Relaxed structures from a DFT study of the aqueous cleavage of the Si-O bond of SiF3-OSi(OH)3 (a cluster model of SiO2) by water (helped by H2SO4); 3 further explicit waters, its parts already together

They can include metastable forms and fragments. Learned potentials proposed many of the starting structures.

The reactants' complex (3 F, 13 H, 12 O, 1 S and 2 Si atoms, singlet), relaxed in B3LYP-D4 in a continuum of water:
31
pbc="F F F"
O -1.831 -1.334 -1.452
Si -0.282 -1.057 -1.809
O 0.008 -1.447 -3.362
O 0.083 0.497 -1.446
O 0.742 -2.014 -0.968
Si 1.615 -2.844 0.043
F 0.776 -3.801 0.986
F 2.604 -1.976 0.925
F 2.567 -3.82 -0.78
O 1.267 1.088 1.631
O -2.551 2.057 1.051
S -1.665 3.034 0.417
O -1.466 2.578 -1.092
O -2.243 4.357 0.307
O -0.326 3.039 1.031
O 2.609 0.998 -0.636
O 0.068 -1.11 1.863
O -2.45 -0.641 1.037
H -2.152 -1.096 -0.539
H -0.486 -0.998 -4.065
H 1.027 0.73 -1.254
H 0.759 0.178 1.737
H 0.591 1.812 1.422
H 0.116 -1.457 2.768
H -0.893 1.752 -1.181
H 3.058 1.821 -0.888
H 3.257 0.288 -0.776
H -3.233 -1.002 1.48
H -0.897 -1.001 1.659
H -2.535 0.344 1.068
H 1.862 1.024 0.822

The products' complex (3 F, 13 H, 12 O, 1 S and 2 Si atoms, singlet), relaxed in B3LYP-D4 in a continuum of water:
31
pbc="F F F"
O 0.622 1.862 -0.279
Si 0.301 1.547 1.307
O 1.123 2.532 2.322
O 0.718 0.025 1.696
O -1.289 1.835 1.515
Si -1.546 -2.105 2.242
F -0.132 -2.733 2.585
F -1.798 -0.845 3.164
F -2.599 -3.198 2.72
O 2.203 -1.254 -0.225
O -1.358 2.049 -1.932
S -2.12 0.669 -1.965
O -2.416 0.331 -0.554
O -1.204 -0.313 -2.56
O -3.299 0.922 -2.757
O -1.694 -1.847 0.678
O 2.894 1.043 -1.468
O 0.096 -2.165 -1.284
H 1.483 1.606 -0.705
H 0.933 3.482 2.301
H 1.287 -0.491 1.08
H 2.595 -0.495 -0.728
H 0.994 -1.81 -0.901
H -0.542 2.003 -1.325
H -1.886 1.382 0.884
H 2.918 -1.887 -0.054
H -2.014 -1.003 0.231
H 3.717 1.497 -1.221
H 2.866 1.064 -2.439
H -0.341 -1.425 -1.823
H -0.511 -2.277 -0.503

An intermediate (3 F, 13 H, 12 O, 1 S and 2 Si atoms, singlet), relaxed in B3LYP-D4 in a continuum of water:
31
pbc="F F F"
O -1.382 -2.274 -1.498
Si -1.511 -2.308 0.156
O -2.718 -3.338 0.516
O -0.134 -2.849 0.84
O -1.83 -0.766 0.503
Si -1.653 0.47 1.583
F -2.972 0.931 2.428
F -1.189 -0.548 2.841
F -2.12 1.609 0.355
O 0.419 -0.479 -2.189
O 1.773 -1.025 -0.036
S 2.751 -0.23 0.737
O 3.941 -0.964 1.09
O 3.033 1.042 0.053
O 2.061 0.11 2.107
O -0.582 1.867 -1.771
O 1.481 2.915 -0.71
O -0.19 1.284 1.747
H -1.263 -3.112 -1.974
H -2.847 -3.63 1.431
H -1.262 1.801 -1.054
H -0.31 -1.167 -2.053
H 1.051 -0.604 -1.408
H -0.007 0.443 -2.081
H 0.662 -2.299 0.669
H 1.978 3.466 -1.342
H -0.991 2.335 -2.519
H 0.645 2.534 -1.185
H 2.084 2.138 -0.41
H -0.077 2.068 1.188
H 1.16 0.582 1.983

An intermediate (3 F, 13 H, 12 O, 1 S and 2 Si atoms, singlet), relaxed in B3LYP-D4 in a continuum of water:
31
pbc="F F F"
O 2.934 -2.041 1.383
Si 1.891 -1.319 0.361
O 0.326 -1.394 0.869
O 1.973 -2.049 -1.085
O 2.345 0.235 0.345
Si 2.362 1.79 -0.101
F 3.597 2.288 -1.018
F 3.049 2.38 1.283
F 1.026 2.679 0.101
O -1.925 1.482 0.622
O -0.205 -1.56 -2.678
S -1.34 -0.861 -2.084
O -0.935 0.5 -1.642
O -2.548 -0.873 -2.868
O -1.725 -1.631 -0.747
O -0.376 0.625 2.534
O 1.54 1.382 -1.809
O -3.792 -0.224 0.83
H 2.877 -3.001 1.509
H 0.053 -0.724 1.548
H 1.247 -1.901 -1.734
H -1.29 1.228 1.371
H 0.596 1.045 -1.8
H 2.044 0.831 -2.431
H -1.504 1.186 -0.24
H -0.875 0.41 3.34
H 0.365 1.183 2.823
H -4.62 -0.004 0.374
H -0.956 -1.6 -0.088
H -3.378 -0.929 0.294
H -2.754 0.867 0.737

An intermediate (3 F, 13 H, 12 O, 1 S and 2 Si atoms, singlet), relaxed in B3LYP-D4 in a continuum of water:
31
pbc="F F F"
O 0.567 -2.18 0.119
Si -0.176 -1.743 1.492
O 0.966 -1.172 2.52
O -0.924 -2.998 2.184
O -1.224 -0.477 1.197
Si -2.425 -0.259 -0.231
F -3.382 0.519 0.815
F -2.503 -1.884 -0.262
F -3.52 -0.12 -1.466
O -0.781 0.755 -3.568
O 1.409 0.441 -0.475
S 2.321 1.244 0.375
O 2.975 0.214 1.392
O 1.575 2.22 1.166
O 3.444 1.787 -0.35
O 1.629 0.277 -3.22
O -1.271 0.571 -1.071
O -0.807 1.65 2.318
H 1.025 -1.456 -0.354
H 0.741 -0.901 3.425
H -1.726 -3.371 1.787
H -1.205 0.044 -4.083
H 0.269 0.551 -3.502
H -0.717 1.566 3.281
H 2.274 -0.292 1.895
H 1.685 0.332 -2.236
H 2.212 0.977 -3.557
H -0.351 0.626 -0.722
H -1.112 0.684 -2.599
H -1.047 0.467 1.755
H 0.08 1.929 1.976

An intermediate (3 F, 13 H, 12 O, 1 S and 2 Si atoms, singlet), relaxed in B3LYP-D4 in a continuum of water:
31
pbc="F F F"
O -2.293 1.663 0.362
Si -1.119 1.396 -0.763
O -0.818 2.742 -1.666
O -1.686 0.179 -1.678
O 0.279 1.05 -0.064
Si 1.953 1.25 -0.06
F 1.94 2.727 0.706
F 2.159 0.394 1.392
F 3.597 1.309 -0.329
O 0.386 -1.121 2.483
O -1.957 -2.738 0.158
S -0.488 -3.089 -0.325
O -0.068 -1.976 -1.199
O -0.628 -4.346 -1.017
O 0.355 -3.156 0.877
O -2.078 -0.657 1.86
O 1.809 2.139 -1.758
O 2.032 -0.367 -1.03
H -2.242 2.461 0.911
H -1.435 3.045 -2.349
H -1.179 -0.663 -1.639
H -0.568 -0.79 2.342
H 1.024 -0.454 2.093
H -2.002 -1.934 0.76
H 0.453 -1.949 1.897
H -2.74 -0.807 2.554
H -2.297 0.211 1.442
H 0.946 2.598 -1.922
H 2.531 2.749 -1.987
H 2.866 -0.863 -1.036
H 1.264 -1.005 -1.014
